Relaxed surfaces of Ge3Sc4O4Ga (P3m1)

Miller indices refer to the conventional cell with roughly a = 3.6 Å, c = 16.0 Å. A slab's termination, or an adsorbate's site, needn't be the most stable one. Unless it was free, the lattice is the bulk crystal's, which may come from another functional.

A (01-11) slab (8 Ga, 24 Ge, 32 O and 32 Sc atoms), relaxed in r2SCAN with the first 36 atoms held:
96
Lattice="7.2343 0 0 -1.8086 16.4553 0 0 0 27.2011" pbc="T T F"
Sc 0 3.356 11.686
Sc 3.617 3.356 11.686
Sc 0 14.472 11.658
Sc 3.617 14.472 11.658
O 0 12.346 12.07
O 3.617 12.346 12.07
Sc 1.809 6.095 12.219
Sc 5.426 6.095 12.219
Ga 0 0.234 12.292
Ga 3.617 0.234 12.292
O 1.809 4.062 12.613
O 5.426 4.062 12.613
Ge 0 8.506 12.815
Ge 3.617 8.506 12.815
Ge 1.809 9.941 13.601
Ge 5.426 9.941 13.601
O 0 14.377 13.804
O 3.617 14.377 13.804
Ge 0 1.784 14.119
Ge 3.617 1.784 14.119
Sc 0 12.34 14.199
Sc 3.617 12.34 14.199
O 1.809 6.096 14.346
O 5.426 6.096 14.346
Sc 1.809 15.069 14.733
Sc 5.426 15.069 14.733
Sc 1.809 3.952 14.762
Sc 5.426 3.952 14.762
O 1.809 12.942 15.146
O 5.426 12.942 15.146
Sc 0 6.691 15.294
Sc 3.617 6.691 15.294
Ga 1.809 0.83 15.367
Ga 5.426 0.83 15.367
O 0 4.658 15.689
O 3.617 4.658 15.689
Ge 1.802 9.447 6.792
Ge 3.684 1.234 7.091
O 0.035 13.075 7.981
O 3.583 13.071 7.969
Ge -0.002 0.541 8.127
O 1.816 4.845 8.403
Ge 0.493 8.086 8.404
Ge 3.141 8.099 8.393
Sc 3.533 11.081 8.447
O 5.423 4.955 8.505
Sc 0.086 11.082 8.453
Sc 5.424 13.745 8.587
Sc 1.812 13.7 8.706
Ga 3.16 16.23 8.744
Ga 0.499 16.26 8.678
Sc 1.846 2.83 8.756
Sc 5.395 2.868 8.789
O 5.425 11.636 9.041
Sc 0.031 5.452 9.12
Sc 3.588 5.476 9.111
O 1.812 11.61 9.349
O 0.012 3.413 9.637
O 3.612 3.418 9.665
Ge -0.517 9.199 10.493
Ge 4.141 9.199 10.493
O 5.428 13.828 10.658
Ge 1.781 1.019 10.842
O 1.806 13.786 10.812
Ge 5.453 1.047 10.864
O 0.007 5.58 11.233
O 3.609 5.587 11.231
Sc 5.426 11.713 11.167
Sc 1.808 11.704 11.352
Ge 5.427 9.125 15.881
Ge 1.81 9.222 15.971
O 1.809 15.021 16.776
O 5.426 15.027 16.803
Ge -0.092 10.338 17.195
Ge 3.712 10.337 17.195
Sc 1.809 12.937 17.244
O 0.05 6.737 17.299
O 3.569 6.737 17.299
Sc 5.425 12.921 17.311
Ge 1.807 2.323 17.443
Ge 5.428 2.312 17.437
Sc 0.003 15.545 17.626
Sc 3.614 15.547 17.625
Sc 0.023 4.655 17.796
Sc 3.595 4.654 17.796
Sc 5.426 7.275 18.033
O 0.035 13.555 17.96
O 3.582 13.554 17.96
Sc 1.809 7.353 18.179
O 5.426 5.299 18.47
O 1.809 5.361 18.575
Ga 0.001 1.1 18.684
Ga 3.617 1.102 18.671
Ge -0.36 9.215 19.526
Ge 3.979 9.214 19.526
Ge 5.426 11.16 19.651

A (01-11) slab (4 Ga, 12 Ge, 16 O and 16 Sc atoms), relaxed in r2SCAN with the first 19 atoms held:
48
Lattice="3.6172 0 0 -1.8086 16.4553 0 0 0 26.9992" pbc="T T F"
Ge 0 9.344 11.311
O 1.809 13.781 11.514
Ge 1.809 1.187 11.829
Sc 1.809 11.743 11.909
O 0 5.5 12.056
Sc 0 14.472 12.444
Sc 0 3.356 12.472
O 0 12.346 12.856
Sc 1.809 6.095 13.004
Ga 0 0.234 13.077
O 1.809 4.062 13.399
Ge 0 8.506 13.601
Ge 1.809 9.941 14.386
O 0 14.377 14.589
Ge 0 1.784 14.904
Sc 0 12.34 14.984
O 1.809 6.096 15.131
Sc 1.809 3.952 15.547
Sc 1.809 15.069 15.519
Ge 1.809 9.287 7.707
Ge 0 7.62 7.899
Ge 0 0.808 8.445
O 0 13.124 8.667
Sc 0 11.147 9.058
O 1.809 4.838 9.221
Sc 1.809 13.802 9.409
Sc 1.809 2.838 9.555
Ga 0 16.162 9.795
Sc 0 5.47 9.894
O 1.809 11.718 9.905
Ge 1.809 8.088 10.093
O 0 3.4 10.425
Sc 0 6.752 15.937
O 1.809 12.834 15.926
Ga 1.809 0.931 16.366
O 0 4.671 16.446
Ge 1.809 9.286 16.698
O 1.809 14.882 17.568
O 0 6.829 17.96
Sc 1.809 12.747 18.034
Ge 0 10.122 18.247
Ge 1.809 2.45 18.375
Sc 0 15.402 18.415
Sc 0 4.82 18.556
Sc 1.809 7.517 18.684
O 0 13.406 18.737
O 1.809 5.551 19.29
Ga 0 1.054 19.386

A (01-13) slab (8 Ga, 24 Ge, 32 O and 32 Sc atoms), relaxed in r2SCAN with the first 44 atoms held:
96
Lattice="7.2343 0 0 -1.8086 18.6891 0 0 0 25.2937" pbc="T T F"
O 1.809 4.667 10.687
O 5.426 4.667 10.687
Ga 1.809 17.145 10.677
Ga 5.426 17.145 10.677
Sc 0 14.843 10.808
Sc 3.617 14.843 10.808
Ge 1.809 8.014 11.156
Ge 5.426 8.014 11.156
Sc 1.809 12.09 11.201
Sc 5.426 12.09 11.201
Sc 0 5.541 11.387
Sc 3.617 5.541 11.387
Ge 0 9.628 11.426
Ge 3.617 9.628 11.426
Sc 1.809 2.78 11.785
Sc 5.426 2.78 11.785
Ge 0 0.52 11.892
Ge 3.617 0.52 11.892
O 0 12.97 11.897
O 3.617 12.97 11.897
O 0 3.751 12.428
O 3.617 3.751 12.428
O 0 15.459 12.865
O 3.617 15.459 12.865
Ga 1.809 0.031 13.384
Ga 5.426 0.031 13.384
O 0 6.242 13.395
O 3.617 6.242 13.395
Sc 1.809 16.418 13.516
Sc 5.426 16.418 13.516
Ge 0 9.589 13.864
Ge 3.617 9.589 13.864
Sc 0 13.665 13.909
Sc 3.617 13.665 13.909
Sc 1.809 7.116 14.095
Sc 5.426 7.116 14.095
Ge 1.809 11.203 14.134
Ge 5.426 11.203 14.134
Sc 0 4.355 14.493
Sc 3.617 4.355 14.493
Ge 1.809 2.096 14.599
Ge 5.426 2.096 14.599
O 1.809 14.546 14.605
O 5.426 14.546 14.605
O 3.617 12.092 7.635
O -0.012 12.379 7.744
Ga 3.287 15.479 7.653
Ga -1.504 16.076 7.931
Sc 1.879 13.023 8.146
O 0.002 3.097 8.203
O 3.621 3.243 8.244
Sc 5.339 13.052 8.152
Ge 1.647 8.155 8.434
Ge 5.58 8.155 8.431
Ge -0.003 6.413 8.491
Sc 1.775 3.946 8.747
Sc 5.465 3.943 8.748
Ge 3.614 6.83 8.829
Sc 3.618 10.366 8.76
Sc -0.01 10.536 8.782
Ge 3.601 17.645 8.751
Ge 0.055 17.649 8.899
Sc 0.005 1.288 9.237
Sc 3.617 1.343 9.249
O 1.835 11.308 9.331
O 5.391 11.313 9.332
O 1.81 2.161 9.806
O 5.43 2.155 9.811
O 5.44 13.849 10.083
O 1.788 13.868 10.055
O 5.445 5.395 15.086
O 1.825 5.322 15.195
O 1.825 17.013 15.478
O 5.424 17.025 15.483
O 1.742 7.86 15.962
O 5.406 7.886 15.967
Sc 0.012 17.821 16.047
Sc 3.631 17.859 16.058
Ga 3.533 1.392 16.5
Ge -0.042 12.375 16.453
Ga 0.09 1.58 16.562
Sc 3.576 8.61 16.559
Sc -0.044 8.759 16.562
Sc 1.851 15.232 16.553
Sc 5.401 15.231 16.552
Ge 1.917 11.033 16.83
Ge 3.585 12.765 16.768
Ge 5.241 11.033 16.862
O 0.007 15.929 17.043
Sc 1.675 6.086 17.13
Sc 5.441 6.063 17.099
O 3.627 16.068 17.093
Ge 4.78 3.357 17.153
O 3.552 6.824 17.555
O -0.034 7.075 17.635
Ge -0.093 3.759 17.674

A (01-12) slab (4 Ga, 12 Ge, 16 O and 16 Sc atoms), relaxed in r2SCAN with the first 22 atoms held:
48
Lattice="3.6172 0 0 0 17.3268 0 0 0 26.1543" pbc="T T F"
Ge 1.809 1.694 10.912
Sc 0 3.942 11.16
Sc 1.809 6.732 11.198
O 0 15.164 11.288
Ge 0 9.211 11.357
O 1.809 4.801 11.947
Ge 1.809 10.762 11.875
Sc 0 13.229 12.038
Sc 1.809 16.01 12.08
Ga 0 0.977 12.31
O 1.809 13.99 12.863
O 1.809 7.111 13.291
Ge 0 2.827 13.833
Sc 1.809 5.075 14.081
Sc 0 7.865 14.119
O 1.809 16.297 14.208
Ge 1.809 10.343 14.277
Ge 0 11.895 14.796
O 0 5.934 14.868
Sc 1.809 14.362 14.959
Sc 0 17.142 15
Ga 1.809 2.11 15.231
Ge 0 0.801 7.621
O 1.809 4.988 7.711
Sc 1.809 2.977 8.378
Sc 0 5.647 8.365
O 1.809 14.004 8.607
Ge 0 9.84 8.692
Ge 1.809 8.274 8.758
O 0 3.709 9.114
Ga 1.809 17.237 9.127
Sc 0 14.839 9.215
Sc 1.809 12.146 9.345
O 0 12.833 10.066
O 0 6.004 10.409
O 0 15.094 15.747
O 0 8.278 16.085
Sc 1.809 8.98 16.8
Sc 0 6.284 16.938
Ge 1.809 3.94 17.032
O 0 0.049 17.054
Ge 1.809 12.842 17.407
Ge 0 11.278 17.463
O 1.809 7.125 17.55
Sc 1.809 0.731 17.765
Sc 0 15.406 17.79
Ga 0 2.916 18.398
O 1.809 16.084 18.437

A (11-22) slab (7 Ga, 21 Ge, 28 O and 28 Sc atoms), relaxed in r2SCAN with the first 32 atoms held:
84
Lattice="6.2651 0 0 0 16.5544 0 0 0 27.2605" pbc="T T F"
Sc 2.088 1.755 11.418
O 4.177 2.259 11.531
Sc 1.044 10.29 11.476
O 3.133 10.691 11.566
O 2.088 3.886 11.895
O 1.044 12.315 11.929
Sc 4.177 4.28 11.983
Sc 3.133 12.805 12.039
Ge 0 6.479 12.476
Ga 5.221 14.811 12.488
Ge 3.133 15.956 12.745
Ge 2.088 7.708 12.751
Sc 5.221 1.36 13.183
Sc 4.177 9.895 13.241
O 1.044 1.864 13.296
O 0 10.296 13.331
O 5.221 3.491 13.66
Sc 1.044 3.885 13.748
O 4.177 11.92 13.694
Sc 0 12.41 13.804
Ge 3.133 6.084 14.241
Ga 2.088 14.416 14.253
Ge 5.221 7.312 14.516
Ge 0 15.561 14.51
Sc 2.088 0.965 14.948
Sc 1.044 9.5 15.006
O 4.177 1.469 15.061
O 3.133 9.901 15.095
O 2.088 3.096 15.425
Sc 4.177 3.49 15.513
O 1.044 11.525 15.459
Sc 3.133 12.015 15.569
Ge 0.587 0.352 7.875
Ga 5.147 15.187 8.095
Sc 2.147 2.641 8.236
O 4.11 3.158 8.168
Sc 1.157 10.977 8.25
Ge 5.278 7.834 8.284
O 3.082 11.267 8.345
O 1.104 12.939 8.498
O 2.028 4.652 8.59
Sc 3.992 5.099 8.718
Ge 3.05 0.056 8.802
Sc 3.068 13.406 8.783
Ge 1.276 8.253 9.285
Sc 5.171 2.182 9.599
Sc 4.224 10.572 9.82
O 0.977 2.677 9.93
O 6.238 11.067 9.871
O 5.217 4.369 10.198
Sc 0.03 13.196 10.249
Sc 1.015 4.726 10.327
O 4.228 12.683 10.27
Ge 6.081 16.169 10.487
Ge 3.054 6.974 10.596
Ga 2.111 15.28 10.646
Ge 5.359 8.15 10.891
Ge 6.194 5.731 16.125
Ge 2.109 6.827 16.322
Ga 5.458 14.149 16.364
Ge 3.148 15.038 16.424
O 0.955 1.103 16.7
Sc 4.142 9.04 16.731
O 6.196 9.463 16.725
Sc 5.158 0.599 16.771
O 5.161 2.777 17.126
Sc 0.973 3.172 17.239
O 4.169 11.16 17.169
Sc 6.25 11.532 17.275
Ga 1.827 13.677 18.005
Sc 2.087 0.36 18.236
Ge 2.953 5.494 18.243
Sc 1.116 8.651 18.272
Ge 5.327 6.51 18.379
O 3.062 9.186 18.413
O 4.068 0.831 18.471
O 2.028 2.353 18.719
Sc 3.984 2.797 18.808
O 0.945 10.625 18.827
Sc 2.862 11.136 18.787
Ge 6.262 15.135 18.811
Ga 4.268 13.779 18.986
Ge 6.045 4.514 19.797
Ge 1.24 6.368 20.03
